Relaxed structures: Fm-3m LaMg3(110) on Fm-3m VN(100)

2 cells of LaMg3(110) on 9 of VN(100), with [1-12] along [011]; the film is strained by +0.8% and −4.9% in the plane and +1.4% along its normal. The learned potential PET-MAD placed the film on the substrate, for up to three pairs of terminations. DFT then relaxed up to 6 Å on each side of the interface, with the rest of the substrate held and the rest of the film rigid, and the same atoms of each slab alone.

The strained slab of Fm-3m LaMg3(110) alone (10 La and 30 Mg atoms), relaxed in r2SCAN+rVV10:
40
Lattice="-8.6962 0 0 -2.8987 -8.6962 0 0 0 24" pbc="T T F"
Mg -4.26 -6.916 6.467
Mg -9.84 -4.678 6.466
Mg -7.16 -2.569 6.465
Mg -4.042 -0.329 6.465
La -9.949 -7.971 6.637
La -4.152 -3.622 6.637
Mg -7.051 -5.798 6.904
Mg -1.253 -1.45 6.904
La -5.601 -7.971 9.298
Mg -2.702 -5.797 9.288
La -8.499 -3.623 9.298
Mg -5.601 -1.449 9.288
Mg -8.553 -6.867 9.382
Mg -5.548 -4.729 9.381
Mg -2.755 -2.518 9.382
Mg -8.447 -0.381 9.381
La -9.953 -7.968 12.02
Mg -4.199 -6.849 12.019
Mg -7.054 -5.792 12.021
Mg -9.909 -4.737 12.019
La -4.155 -3.62 12.02
Mg -7.098 -2.501 12.019
Mg -1.256 -1.444 12.021
Mg -4.112 -0.389 12.019
Mg -8.556 -6.866 14.615
Mg -5.538 -4.737 14.618
Mg -2.758 -2.518 14.615
Mg -8.436 -0.388 14.618
La -5.598 -7.976 14.723
Mg -2.699 -5.802 14.704
La -8.497 -3.628 14.723
Mg -5.598 -1.454 14.704
Mg -7.049 -5.807 17.082
Mg -1.252 -1.459 17.082
La -9.944 -7.976 17.276
La -4.147 -3.628 17.276
Mg -4.25 -6.912 17.445
Mg -9.841 -4.692 17.448
Mg -7.148 -2.564 17.445
Mg -4.043 -0.344 17.448
